Relaxed structures from a DFT study of EtSH adsorbed on fluorinated α-Al2O3(0001), with 15.3 bridging F per nm²

They can include metastable forms and reference structures, such as a clean host or a free molecule. Learned potentials proposed many of the starting structures, and made any amorphous part.

A slab (Al42C2F42H6O42S), relaxed in r2SCAN+rVV10 with the first 28 atoms held:
135
Lattice="12.5758 0 0 -6.2879 10.891 0 0 0 27" pbc="T T F"
F 10.91 0.639 5
F 1.387 1.123 5.001
F 3.873 1.349 5.001
F 6.419 2.195 5.001
F 9.472 2.679 5
F -0.618 2.905 5
F 1.928 3.751 5
F 4.981 4.235 5
F 7.466 4.461 5
F -2.563 5.307 5
F 0.489 5.791 5
F 2.975 6.017 5
F 5.521 6.863 5
F -4.002 7.347 5
F -1.516 7.573 5
F 1.03 8.419 5.001
F 4.082 8.903 5
F 6.568 9.129 5
F -3.462 9.975 5
F -0.409 10.459 5
F 2.077 10.684 5
Al 5.391 1.038 5.824
Al 0.899 2.593 5.824
Al 8.984 4.149 5.824
Al 4.492 5.705 5.824
Al 0.001 7.261 5.824
Al -4.49 8.817 5.824
Al 3.594 10.373 5.824
Al 2.696 0.519 6.153
Al 10.78 2.074 6.152
Al 6.289 3.631 6.153
Al 1.797 5.187 6.152
Al -2.694 6.742 6.152
Al 5.39 8.298 6.152
Al 0.9 9.854 6.153
O 4.28 0.077 7.066
O 6.778 0.556 7.066
O 9.605 0.924 7.066
O -0.212 1.632 7.066
O 2.287 2.112 7.066
O 5.113 2.48 7.066
O 7.873 3.188 7.066
O 10.371 3.668 7.065
O 0.622 4.035 7.065
O 3.382 4.744 7.065
O 5.88 5.224 7.066
O 8.707 5.592 7.066
O -1.11 6.3 7.065
O 1.389 6.78 7.066
O 4.215 7.148 7.066
O 6.975 7.856 7.065
O -3.102 8.336 7.066
O -0.277 8.704 7.066
O 2.484 9.412 7.067
O 4.982 9.891 7.066
O -4.767 10.259 7.066
Al 0.001 -0.001 7.882
Al 8.086 1.556 7.882
Al 3.594 3.112 7.88
Al -0.898 4.668 7.879
Al 7.187 6.224 7.881
Al 2.696 7.78 7.885
Al -1.796 9.336 7.88
Al 5.391 1.038 8.426
Al 0.898 2.591 8.425
Al 8.983 4.149 8.426
Al 4.493 5.706 8.425
Al 0.001 7.262 8.424
Al -4.491 8.817 8.426
Al 3.594 10.372 8.426
O 8.361 0.114 9.241
O 11.188 0.482 9.242
O 1.112 0.961 9.242
O 3.87 1.669 9.242
O 6.697 2.039 9.242
O 9.197 2.518 9.242
O -0.622 3.223 9.241
O 2.206 3.593 9.239
O 4.705 4.074 9.243
O 7.464 4.781 9.242
O -2.286 5.15 9.242
O 0.212 5.627 9.237
O 2.973 6.336 9.24
O 5.801 6.706 9.24
O 8.3 7.185 9.242
O -1.519 7.892 9.242
O 1.307 8.262 9.241
O 3.807 8.74 9.243
O 6.565 9.448 9.241
O -3.184 9.818 9.242
O -0.684 10.296 9.242
Al 1.797 5.185 10.149
Al 2.695 0.519 10.163
Al 10.779 2.074 10.164
Al 6.289 3.631 10.163
Al -2.693 6.743 10.162
Al 5.391 8.297 10.164
Al 0.9 9.855 10.162
Al 8.085 1.556 10.477
Al 3.594 3.112 10.476
Al -0.898 4.666 10.473
Al 7.188 6.224 10.477
Al 2.696 7.782 10.487
Al -1.797 9.337 10.475
Al -6.288 10.89 10.478
F 7.053 0.402 11.309
F 9.599 1.243 11.311
F -0.485 1.469 11.311
F 2.564 1.959 11.311
F 5.107 2.801 11.312
F 7.599 3.025 11.311
F -1.925 3.513 11.312
F 0.619 4.35 11.304
F 3.104 4.582 11.311
F 6.159 5.07 11.311
F 8.704 5.91 11.311
F -1.379 6.135 11.312
F 1.651 6.619 11.292
F 4.215 7.456 11.305
F 6.704 7.693 11.31
F -2.821 8.179 11.313
F -0.283 9.022 11.312
F 2.207 9.253 11.307
F 5.26 9.734 11.31
F -4.772 10.578 11.311
F -2.282 10.804 11.311
H 0.295 7.435 13.264
H 2.696 6.172 13.666
H 0.433 4.988 13.855
C 0.581 7.104 14.262
S 2.392 7.228 14.438
H -1.055 5.718 14.475
C 0.035 5.721 14.56
H 0.197 7.84 14.972
H 0.304 5.399 15.566

A slab (Al42C2F42H6O42S), relaxed in r2SCAN+rVV10 with the first 28 atoms held:
135
Lattice="12.5758 0 0 -6.2879 10.891 0 0 0 27" pbc="T T F"
F 10.91 0.639 5
F 1.387 1.123 5.001
F 3.873 1.349 5.001
F 6.419 2.195 5.001
F 9.472 2.679 5
F -0.618 2.905 5
F 1.928 3.751 5
F 4.981 4.235 5
F 7.466 4.461 5
F -2.563 5.307 5
F 0.489 5.791 5
F 2.975 6.017 5
F 5.521 6.863 5
F -4.002 7.347 5
F -1.516 7.573 5
F 1.03 8.419 5.001
F 4.082 8.903 5
F 6.568 9.129 5
F -3.462 9.975 5
F -0.409 10.459 5
F 2.077 10.684 5
Al 5.391 1.038 5.824
Al 0.899 2.593 5.824
Al 8.984 4.149 5.824
Al 4.492 5.705 5.824
Al 0.001 7.261 5.824
Al -4.49 8.817 5.824
Al 3.594 10.373 5.824
Al 2.696 0.519 6.153
Al 10.78 2.075 6.152
Al 6.289 3.631 6.153
Al 1.798 5.186 6.152
Al -2.694 6.742 6.152
Al 5.391 8.298 6.152
Al 0.899 9.854 6.153
O 4.28 0.076 7.066
O 6.778 0.556 7.066
O 9.605 0.924 7.066
O -0.212 1.632 7.065
O 2.287 2.112 7.066
O 5.113 2.48 7.066
O 7.873 3.188 7.066
O 10.372 3.668 7.066
O 0.622 4.036 7.065
O 3.382 4.744 7.066
O 5.88 5.224 7.066
O 8.707 5.592 7.066
O -1.11 6.3 7.066
O 1.388 6.78 7.065
O 4.216 7.148 7.065
O 6.975 7.855 7.066
O -3.102 8.335 7.066
O -0.276 8.703 7.066
O 2.483 9.412 7.066
O 4.982 9.891 7.065
O -4.768 10.259 7.066
Al 0.001 0 7.879
Al 8.085 1.556 7.881
Al 3.594 3.112 7.885
Al -0.897 4.668 7.879
Al 7.187 6.223 7.881
Al 2.696 7.779 7.88
Al -1.796 9.336 7.881
Al 5.39 1.038 8.426
Al 0.9 2.592 8.425
Al 8.983 4.149 8.425
Al 4.493 5.704 8.425
Al 0 7.262 8.425
Al -4.491 8.816 8.425
Al 3.593 10.372 8.425
O 8.362 0.113 9.242
O 11.188 0.482 9.241
O 1.112 0.96 9.24
O 3.871 1.669 9.243
O 6.698 2.038 9.241
O 9.198 2.517 9.241
O -0.62 3.224 9.242
O 2.206 3.594 9.241
O 4.706 4.073 9.241
O 7.464 4.78 9.241
O -2.285 5.15 9.242
O 0.214 5.629 9.24
O 2.972 6.339 9.237
O 5.799 6.706 9.241
O 8.299 7.184 9.242
O -1.519 7.892 9.242
O 1.307 8.262 9.242
O 3.808 8.741 9.241
O 6.565 9.447 9.241
O -3.184 9.817 9.242
O -0.684 10.296 9.242
Al 2.696 0.519 10.162
Al 10.779 2.074 10.159
Al 6.289 3.631 10.164
Al 1.8 5.188 10.152
Al -2.694 6.742 10.164
Al 5.39 8.296 10.163
Al 0.899 9.855 10.164
Al 8.085 1.556 10.477
Al 3.596 3.113 10.485
Al -0.897 4.668 10.474
Al 7.187 6.223 10.477
Al 2.695 7.781 10.475
Al -1.796 9.336 10.477
Al -6.287 10.888 10.473
F 7.057 0.401 11.31
F 9.601 1.244 11.31
F -0.487 1.466 11.31
F 2.558 1.957 11.304
F 5.112 2.796 11.309
F 7.603 3.026 11.309
F -1.922 3.511 11.312
F 0.621 4.355 11.309
F 3.113 4.595 11.296
F 6.158 5.069 11.31
F 8.703 5.91 11.31
F -1.381 6.134 11.312
F 1.666 6.624 11.309
F 4.209 7.465 11.31
F 6.701 7.692 11.31
F -2.824 8.18 11.311
F -0.281 9.022 11.311
F 2.21 9.248 11.311
F 5.259 9.736 11.31
F -4.775 10.579 11.311
F -2.283 10.804 11.31
H 0.91 2.472 13.122
H 2.207 4.729 13.765
H -0.385 4.519 13.862
C 0.88 2.792 14.161
H -1.263 3.024 14.204
C -0.369 3.601 14.454
S 2.432 3.664 14.552
H 0.917 1.893 14.78
H -0.419 3.884 15.505

A slab (Al42C2F42H6O42S), relaxed in r2SCAN+rVV10 with the first 28 atoms held:
135
Lattice="12.5758 0 0 -6.2879 10.891 0 0 0 27" pbc="T T F"
F 10.91 0.639 5
F 1.387 1.123 5.001
F 3.873 1.349 5.001
F 6.419 2.195 5.001
F 9.472 2.679 5
F -0.618 2.905 5
F 1.928 3.751 5
F 4.981 4.235 5
F 7.466 4.461 5
F -2.563 5.307 5
F 0.489 5.791 5
F 2.975 6.017 5
F 5.521 6.863 5
F -4.002 7.347 5
F -1.516 7.573 5
F 1.03 8.419 5.001
F 4.082 8.903 5
F 6.568 9.129 5
F -3.462 9.975 5
F -0.409 10.459 5
F 2.077 10.684 5
Al 5.391 1.038 5.824
Al 0.899 2.593 5.824
Al 8.984 4.149 5.824
Al 4.492 5.705 5.824
Al 0.001 7.261 5.824
Al -4.49 8.817 5.824
Al 3.594 10.373 5.824
Al 2.696 0.518 6.153
Al 10.78 2.074 6.152
Al 6.289 3.631 6.153
Al 1.797 5.187 6.152
Al -2.694 6.742 6.152
Al 5.39 8.298 6.152
Al 0.9 9.854 6.153
O 4.28 0.077 7.066
O 6.778 0.556 7.066
O 9.605 0.924 7.066
O -0.212 1.632 7.066
O 2.287 2.112 7.066
O 5.114 2.48 7.066
O 7.873 3.188 7.066
O 10.371 3.668 7.065
O 0.622 4.035 7.065
O 3.381 4.744 7.065
O 5.88 5.224 7.066
O 8.707 5.591 7.066
O -1.11 6.3 7.065
O 1.389 6.78 7.066
O 4.215 7.147 7.066
O 6.975 7.856 7.065
O -3.102 8.336 7.066
O -0.276 8.704 7.066
O 2.484 9.412 7.066
O 4.982 9.891 7.066
O -4.767 10.259 7.066
Al 0.001 -0.001 7.881
Al 8.086 1.556 7.882
Al 3.594 3.112 7.879
Al -0.898 4.668 7.878
Al 7.187 6.224 7.881
Al 2.696 7.78 7.884
Al -1.796 9.336 7.881
Al 5.391 1.037 8.426
Al 0.898 2.592 8.425
Al 8.983 4.149 8.426
Al 4.493 5.706 8.425
Al 0.001 7.262 8.425
Al -4.49 8.817 8.425
Al 3.594 10.372 8.426
O 8.361 0.114 9.241
O 11.189 0.482 9.242
O 1.113 0.961 9.242
O 3.87 1.669 9.242
O 6.696 2.039 9.242
O 9.197 2.518 9.242
O -0.622 3.223 9.241
O 2.206 3.594 9.24
O 4.705 4.074 9.242
O 7.463 4.78 9.242
O -2.286 5.15 9.242
O 0.212 5.627 9.236
O 2.973 6.336 9.24
O 5.801 6.706 9.24
O 8.3 7.184 9.241
O -1.519 7.892 9.242
O 1.308 8.262 9.241
O 3.807 8.74 9.243
O 6.566 9.448 9.241
O -3.184 9.817 9.242
O -0.684 10.296 9.242
Al 1.795 5.187 10.15
Al 2.695 0.518 10.164
Al 10.779 2.073 10.163
Al 6.289 3.631 10.163
Al -2.693 6.743 10.162
Al 5.391 8.298 10.162
Al 0.9 9.854 10.164
Al 0 -0.001 10.477
Al 8.085 1.556 10.477
Al 3.594 3.111 10.473
Al -0.899 4.666 10.472
Al 7.188 6.224 10.476
Al 2.696 7.781 10.485
Al -1.795 9.336 10.477
F 7.054 0.402 11.309
F 9.6 1.243 11.311
F -0.485 1.469 11.311
F 2.565 1.96 11.312
F 5.107 2.802 11.312
F 7.599 3.025 11.311
F -1.925 3.513 11.312
F 0.618 4.353 11.306
F 3.106 4.581 11.31
F 6.157 5.071 11.311
F 8.703 5.91 11.31
F -1.38 6.134 11.311
F 1.653 6.621 11.293
F 4.216 7.457 11.304
F 6.703 7.693 11.309
F -2.823 8.179 11.311
F -0.281 9.021 11.311
F 2.21 9.252 11.309
F 5.26 9.734 11.309
F -4.772 10.579 11.311
F -2.282 10.805 11.311
H 3.417 5.924 13.466
H 0.706 6.024 13.509
H 1.933 3.822 13.716
C 1.239 5.745 14.418
H 0.376 3.773 14.542
C 1.365 4.239 14.549
S 2.838 6.62 14.458
H 0.688 6.166 15.261
H 1.871 3.967 15.475

A slab (Al42C2F42H6O42S), relaxed in r2SCAN+rVV10 with the first 28 atoms held:
135
Lattice="12.5758 0 0 -6.2879 10.891 0 0 0 27" pbc="T T F"
F 10.91 0.639 5
F 1.387 1.123 5.001
F 3.873 1.349 5.001
F 6.419 2.195 5.001
F 9.472 2.679 5
F -0.618 2.905 5
F 1.928 3.751 5
F 4.981 4.235 5
F 7.466 4.461 5
F -2.563 5.307 5
F 0.489 5.791 5
F 2.975 6.017 5
F 5.521 6.863 5
F -4.002 7.347 5
F -1.516 7.573 5
F 1.03 8.419 5.001
F 4.082 8.903 5
F 6.568 9.129 5
F -3.462 9.975 5
F -0.409 10.459 5
F 2.077 10.684 5
Al 5.391 1.038 5.824
Al 0.899 2.593 5.824
Al 8.984 4.149 5.824
Al 4.492 5.705 5.824
Al 0.001 7.261 5.824
Al -4.49 8.817 5.824
Al 3.594 10.373 5.824
Al 2.696 0.519 6.153
Al 10.78 2.075 6.152
Al 6.289 3.631 6.153
Al 1.797 5.186 6.152
Al -2.694 6.742 6.153
Al 5.391 8.298 6.152
Al 0.899 9.854 6.152
O 4.28 0.076 7.066
O 6.778 0.556 7.066
O 9.604 0.924 7.066
O -0.212 1.632 7.066
O 2.287 2.112 7.066
O 5.113 2.48 7.065
O 7.873 3.188 7.066
O 10.372 3.668 7.066
O 0.622 4.036 7.066
O 3.381 4.744 7.065
O 5.88 5.224 7.066
O 8.707 5.592 7.066
O -1.109 6.3 7.066
O 1.389 6.779 7.065
O 4.215 7.148 7.065
O 6.975 7.855 7.066
O -3.103 8.335 7.066
O -0.276 8.703 7.066
O 2.483 9.412 7.066
O 4.981 9.892 7.066
O -4.767 10.259 7.065
Al 0.001 0 7.88
Al 8.085 1.556 7.881
Al 3.594 3.112 7.879
Al -0.898 4.668 7.882
Al 7.188 6.224 7.885
Al 2.695 7.779 7.878
Al -1.796 9.335 7.882
Al 5.39 1.036 8.425
Al 0.899 2.593 8.426
Al 8.984 4.15 8.426
Al 4.493 5.705 8.425
Al 0 7.261 8.426
Al -4.49 8.816 8.426
Al 3.594 10.374 8.425
O 8.362 0.113 9.242
O 11.188 0.483 9.242
O 1.113 0.962 9.242
O 3.87 1.668 9.241
O 6.697 2.038 9.241
O 9.197 2.517 9.242
O -0.62 3.225 9.242
O 2.206 3.594 9.242
O 4.705 4.071 9.239
O 7.464 4.781 9.241
O -2.284 5.15 9.241
O 0.216 5.629 9.242
O 2.973 6.336 9.242
O 5.798 6.706 9.242
O 8.299 7.184 9.242
O -1.519 7.892 9.242
O 1.308 8.262 9.242
O 3.808 8.74 9.241
O 6.565 9.45 9.239
O -3.184 9.817 9.242
O -0.684 10.296 9.242
Al 2.695 0.518 10.163
Al 10.78 2.075 10.164
Al 6.289 3.63 10.158
Al 1.798 5.186 10.162
Al -2.694 6.742 10.165
Al 5.392 8.3 10.155
Al 0.899 9.855 10.163
Al 0 0.001 10.476
Al 8.085 1.557 10.477
Al 3.593 3.11 10.472
Al -0.897 4.668 10.477
Al 7.188 6.224 10.486
Al 2.695 7.781 10.472
Al -1.796 9.335 10.477
F 7.056 0.402 11.311
F 9.6 1.243 11.311
F -0.485 1.469 11.311
F 2.565 1.957 11.311
F 5.107 2.798 11.31
F 7.596 3.025 11.309
F -1.925 3.513 11.311
F 0.619 4.355 11.311
F 3.111 4.58 11.309
F 6.147 5.067 11.299
F 8.705 5.907 11.309
F -1.38 6.137 11.31
F 1.671 6.625 11.312
F 4.21 7.466 11.312
F 6.702 7.701 11.303
F -2.825 8.18 11.31
F -0.28 9.022 11.31
F 2.211 9.247 11.311
F 5.258 9.735 11.308
F -4.773 10.577 11.31
F -2.281 10.804 11.31
H 4.879 4.522 13.405
H 5.392 7.168 13.545
H 3.019 6.206 13.717
H 2.598 4.643 14.418
C 4.719 5.035 14.352
C 3.281 5.493 14.501
S 5.933 6.389 14.496
H 4.996 4.342 15.149
H 3.12 5.976 15.465
